Relaxed structures from a DFT study of cyclo[C(CCH3)CCHCHCH] adsorbed on Al/Ni-terminated NiAl(110)

They can include metastable forms and reference structures, such as a clean host or a free molecule. Learned potentials proposed many of the starting structures, and made any amorphous part.

A slab (Al32C7H6Ni32), relaxed in rev-vdW-DF2 with the first 32 atoms held:
77
Lattice="9.9787 0 0 -3.3262 9.408 0 0 0 22.5" pbc="T T F"
Ni 0 0 6
Al 2.495 0 6
Ni 4.989 0 6
Al 7.484 0 6
Al -0.832 2.352 6
Ni 1.663 2.352 6
Al 4.158 2.352 6
Ni 6.652 2.352 6
Ni -1.663 4.704 6
Al 0.832 4.704 6
Ni 3.326 4.704 6
Al 5.821 4.704 6
Al -2.495 7.056 6
Ni 0 7.056 6
Al 2.495 7.056 6
Ni 4.989 7.056 6
Al 0.832 1.176 8.037
Ni 3.326 1.176 8.037
Al 5.821 1.176 8.037
Ni 8.316 1.176 8.037
Ni 0 3.528 8.037
Al 2.495 3.528 8.037
Ni 4.989 3.528 8.037
Al 7.484 3.528 8.037
Al -0.832 5.88 8.037
Ni 1.663 5.88 8.037
Al 4.158 5.88 8.037
Ni 6.653 5.88 8.037
Ni -1.663 8.232 8.037
Al 0.832 8.232 8.037
Ni 3.326 8.232 8.037
Al 5.821 8.232 8.037
Ni 4.994 0 10.006
Al 7.473 0.019 10.034
Al -0.838 2.373 10.03
Al 4.155 2.353 10.025
Ni 6.646 2.37 10.019
Al 0.824 4.693 10.037
Ni 3.311 4.686 10.001
Al 2.485 7.037 10.008
Ni -0.004 0.017 10.13
Al 2.483 0.002 10.06
Ni 1.636 2.311 10.092
Al 5.824 4.731 10.083
Ni 8.294 4.733 10.066
Ni -0.035 7.064 10.063
Ni 5.009 7.09 10.073
Al 7.473 7.083 10.118
Ni 3.396 1.206 11.942
Ni 8.3 1.243 11.936
Ni 3.279 8.204 11.912
Ni 0 3.508 11.979
Ni 4.954 3.496 11.956
Ni 1.671 5.852 11.955
Al 5.848 1.174 12.139
Al 2.483 3.533 12.14
Al 4.113 5.85 12.061
Ni 6.716 5.831 12.116
Ni -1.405 8.207 12.081
Al 0.934 8.217 12.102
Al 7.474 3.517 12.16
Al -0.758 5.819 12.157
Al 5.629 8.321 12.2
Al 0.761 1.182 12.35
C 6.68 7.461 13.6
C 1.643 0.039 13.787
C -2.05 8.096 14.07
C 6.597 6.197 14.264
H 3.116 1.577 14.351
H 5.675 5.646 14.449
C 2.646 0.662 14.742
C -1.416 7.155 14.996
H 0.13 9.386 15.045
C 7.772 6.038 15.103
H -0.474 7.317 15.516
H 2.1 0.953 15.659
H 7.976 5.168 15.727

A slab (Al32C7H6Ni32), relaxed in rev-vdW-DF2 with the first 32 atoms held:
77
Lattice="9.9787 0 0 -3.3262 9.408 0 0 0 22.5" pbc="T T F"
Ni 0 0 6
Al 2.495 0 6
Ni 4.989 0 6
Al 7.484 0 6
Al -0.832 2.352 6
Ni 1.663 2.352 6
Al 4.158 2.352 6
Ni 6.652 2.352 6
Ni -1.663 4.704 6
Al 0.832 4.704 6
Ni 3.326 4.704 6
Al 5.821 4.704 6
Al -2.495 7.056 6
Ni 0 7.056 6
Al 2.495 7.056 6
Ni 4.989 7.056 6
Al 0.832 1.176 8.037
Ni 3.326 1.176 8.037
Al 5.821 1.176 8.037
Ni 8.316 1.176 8.037
Ni 0 3.528 8.037
Al 2.495 3.528 8.037
Ni 4.989 3.528 8.037
Al 7.484 3.528 8.037
Al -0.832 5.88 8.037
Ni 1.663 5.88 8.037
Al 4.158 5.88 8.037
Ni 6.653 5.88 8.037
Ni -1.663 8.232 8.037
Al 0.832 8.232 8.037
Ni 3.326 8.232 8.037
Al 5.821 8.232 8.037
Ni 0.018 0.013 10.05
Al 2.508 0.012 10.047
Ni 4.99 0.005 10.024
Al 4.169 2.355 10.035
Ni 3.33 4.7 10.018
Al 5.817 4.684 10.043
Ni 4.959 7.035 9.992
Al 7.482 7.046 10.005
Ni 0.014 7.072 9.999
Al 2.488 7.055 10.027
Ni 6.704 2.347 10.113
Al -0.823 2.36 10.143
Ni 1.634 2.373 10.114
Al 0.828 4.707 10.075
Ni 8.299 4.666 10.08
Al 4.158 9.402 10.055
Ni 6.62 5.904 11.899
Ni -1.677 8.191 11.913
Ni 3.377 1.202 11.962
Ni 4.985 3.515 11.977
Ni 1.706 5.936 11.969
Ni 3.29 8.177 11.961
Ni 8.296 1.084 12.074
Al -0.817 5.92 12.055
Al 5.784 8.177 12.058
Al 0.919 1.119 12.16
Al 5.832 1.15 12.17
Al 2.545 3.553 12.175
Ni 0.105 3.665 12.158
Al 4.165 5.865 12.171
Al 0.817 8.243 12.162
Al 7.416 3.554 12.313
C 9.422 1.488 13.635
C -1.236 3.946 13.778
C -0.393 2.87 14.158
C 0.314 0.704 14.446
H -1.927 5.945 14.388
H -2.921 9.025 14.412
C -1.327 5.1 14.765
H -0.344 5.49 15.078
C 0.546 2.826 15.262
C 0.96 1.529 15.431
H 8.137 4.733 15.671
H 0.851 3.681 15.861
H 1.663 1.167 16.18

A slab (Al32C7H6Ni32), relaxed in rev-vdW-DF2 with the first 32 atoms held:
77
Lattice="9.9787 0 0 -3.3262 9.408 0 0 0 22.5" pbc="T T F"
Ni 0 0 6
Al 2.495 0 6
Ni 4.989 0 6
Al 7.484 0 6
Al -0.832 2.352 6
Ni 1.663 2.352 6
Al 4.158 2.352 6
Ni 6.652 2.352 6
Ni -1.663 4.704 6
Al 0.832 4.704 6
Ni 3.326 4.704 6
Al 5.821 4.704 6
Al -2.495 7.056 6
Ni 0 7.056 6
Al 2.495 7.056 6
Ni 4.989 7.056 6
Al 0.832 1.176 8.037
Ni 3.326 1.176 8.037
Al 5.821 1.176 8.037
Ni 8.316 1.176 8.037
Ni 0 3.528 8.037
Al 2.495 3.528 8.037
Ni 4.989 3.528 8.037
Al 7.484 3.528 8.037
Al -0.832 5.88 8.037
Ni 1.663 5.88 8.037
Al 4.158 5.88 8.037
Ni 6.653 5.88 8.037
Ni -1.663 8.232 8.037
Al 0.832 8.232 8.037
Ni 3.326 8.232 8.037
Al 5.821 8.232 8.037
Ni 4.98 0.002 10.026
Ni 6.642 2.348 10.025
Ni -1.656 4.692 10.03
Al 5.825 4.713 10.023
Ni 0.004 7.052 10.024
Ni 4.98 7.065 10.032
Al 7.462 7.057 10.022
Al 4.149 9.404 10.039
Ni 0.011 0.014 10.076
Al 2.488 0.02 10.074
Al 4.155 2.344 10.063
Ni 1.638 2.36 10.068
Al 9.143 2.355 10.092
Al 0.842 4.724 10.053
Ni 3.324 4.72 10.065
Al 2.483 7.048 10.086
Ni 5.044 3.588 11.945
Ni -1.705 8.192 11.933
Ni 8.247 1.128 11.978
Ni 3.309 1.183 12.049
Ni -0.096 3.706 12.011
Ni 6.615 5.888 11.966
Ni 3.329 8.259 11.981
Al 2.59 3.512 12.062
Al -0.93 5.938 12.076
Ni 1.701 5.87 12.135
Al 0.828 8.233 12.093
Al 5.794 1.188 12.151
Al 7.468 3.522 12.159
Al 4.176 5.91 12.179
Al 5.807 8.232 12.192
Al 0.738 1.197 12.278
C 1.048 4.144 13.503
C 2.023 1.766 13.747
C 1.964 3.157 14.131
C 1.272 5.379 14.232
H 0.509 6.146 14.382
H -0.857 9.199 14.561
C 2.584 0.852 14.822
H 3.654 1.033 15.026
C 2.682 3.833 15.188
C 2.278 5.147 15.241
H 2.041 1.04 15.767
H 3.436 3.368 15.821
H 2.625 5.897 15.951

A slab (Al32C7H6Ni32), relaxed in rev-vdW-DF2 with the first 32 atoms held:
77
Lattice="9.9787 0 0 -3.3262 9.408 0 0 0 22.5" pbc="T T F"
Ni 0 0 6
Al 2.495 0 6
Ni 4.989 0 6
Al 7.484 0 6
Al -0.832 2.352 6
Ni 1.663 2.352 6
Al 4.158 2.352 6
Ni 6.652 2.352 6
Ni -1.663 4.704 6
Al 0.832 4.704 6
Ni 3.326 4.704 6
Al 5.821 4.704 6
Al -2.495 7.056 6
Ni 0 7.056 6
Al 2.495 7.056 6
Ni 4.989 7.056 6
Al 0.832 1.176 8.037
Ni 3.326 1.176 8.037
Al 5.821 1.176 8.037
Ni 8.316 1.176 8.037
Ni 0 3.528 8.037
Al 2.495 3.528 8.037
Ni 4.989 3.528 8.037
Al 7.484 3.528 8.037
Al -0.832 5.88 8.037
Ni 1.663 5.88 8.037
Al 4.158 5.88 8.037
Ni 6.653 5.88 8.037
Ni -1.663 8.232 8.037
Al 0.832 8.232 8.037
Ni 3.326 8.232 8.037
Al 5.821 8.232 8.037
Ni 0 0.008 10.027
Al 4.144 2.341 10.036
Ni 1.643 2.351 10.022
Al 9.141 2.355 10.036
Al 0.83 4.717 10.037
Ni 0.007 7.075 10.015
Al -0.841 9.405 10.018
Al 4.158 9.401 10.045
Ni 4.994 0.024 10.066
Ni 6.641 2.351 10.08
Ni 3.342 4.694 10.062
Al 5.822 4.704 10.094
Ni 8.287 4.697 10.06
Ni 5.017 7.041 10.066
Al 7.477 7.05 10.087
Al 2.502 7.066 10.051
Ni 3.256 1.137 11.925
Ni 8.313 1.183 11.939
Ni -0.02 3.545 11.945
Ni 4.791 3.549 11.983
Ni 1.655 5.912 11.975
Ni -1.639 8.288 11.963
Ni 3.316 8.258 11.983
Al -0.806 5.91 12.072
Ni 6.611 5.882 12.142
Al 0.802 1.193 12.177
Al 2.406 3.538 12.151
Al 7.503 3.526 12.206
Al 4.122 5.924 12.173
Al 0.827 8.246 12.163
Al 5.819 8.263 12.155
Al 5.838 1.203 12.257
C 5.539 3.032 13.651
C 6.977 5.137 13.872
C 6.583 3.85 14.318
H 4.495 1.227 14.443
C 5.343 1.914 14.505
H -1.994 6.958 14.545
C 7.764 5.94 14.888
H -1.258 5.447 15.141
C 6.961 3.163 15.539
C 6.231 2.005 15.636
H 7.184 6.005 15.826
H 7.705 3.512 16.253
H 6.289 1.275 16.442

A slab (Al32C7H6Ni32), relaxed in rev-vdW-DF2 with the first 32 atoms held:
77
Lattice="9.9787 0 0 -3.3262 9.408 0 0 0 22.5" pbc="T T F"
Ni 0 0 6
Al 2.495 0 6
Ni 4.989 0 6
Al 7.484 0 6
Al -0.832 2.352 6
Ni 1.663 2.352 6
Al 4.158 2.352 6
Ni 6.652 2.352 6
Ni -1.663 4.704 6
Al 0.832 4.704 6
Ni 3.326 4.704 6
Al 5.821 4.704 6
Al -2.495 7.056 6
Ni 0 7.056 6
Al 2.495 7.056 6
Ni 4.989 7.056 6
Al 0.832 1.176 8.037
Ni 3.326 1.176 8.037
Al 5.821 1.176 8.037
Ni 8.316 1.176 8.037
Ni 0 3.528 8.037
Al 2.495 3.528 8.037
Ni 4.989 3.528 8.037
Al 7.484 3.528 8.037
Al -0.832 5.88 8.037
Ni 1.663 5.88 8.037
Al 4.158 5.88 8.037
Ni 6.653 5.88 8.037
Ni -1.663 8.232 8.037
Al 0.832 8.232 8.037
Ni 3.326 8.232 8.037
Al 5.821 8.232 8.037
Ni 1.666 2.344 10
Al 9.141 2.352 10.05
Ni -1.656 4.704 10.044
Al 0.85 4.709 10.03
Ni -0.001 7.043 10.024
Al 2.494 7.036 10.034
Al -2.496 7.065 10.032
Ni 4.993 7.065 10.03
Al -0.842 9.375 10.009
Ni 4.997 0 10.063
Al 7.494 0.018 10.113
Ni 9.948 0.016 10.066
Al 4.187 2.353 10.083
Ni 6.668 2.35 10.103
Ni 3.365 4.686 10.067
Al 5.825 4.698 10.086
Ni 3.266 1.073 11.897
Ni 0.041 3.563 11.938
Ni 1.668 5.861 11.977
Ni 6.695 5.956 11.966
Ni 3.293 8.135 11.962
Ni -1.667 8.204 11.973
Al 0.901 1.151 12.093
Ni 8.469 1.244 12.129
Al 2.476 3.509 12.088
Ni 4.958 3.583 12.095
Al 5.825 1.04 12.182
Al 7.489 3.597 12.154
Al -0.816 5.886 12.178
Al 4.178 5.889 12.168
Al 0.819 8.185 12.175
Al 5.806 8.244 12.181
C 5.777 2.4 13.612
C 8.303 2.198 13.811
C 7.077 2.773 14.227
H 3.738 2.784 14.421
C 4.787 3.078 14.371
H 0.292 1.658 14.619
C -0.545 2.342 14.815
H -0.128 3.366 14.823
C 6.789 3.671 15.332
C 5.432 3.872 15.391
H 9.057 2.129 15.83
H 7.535 4.136 15.975
H 4.912 4.506 16.109
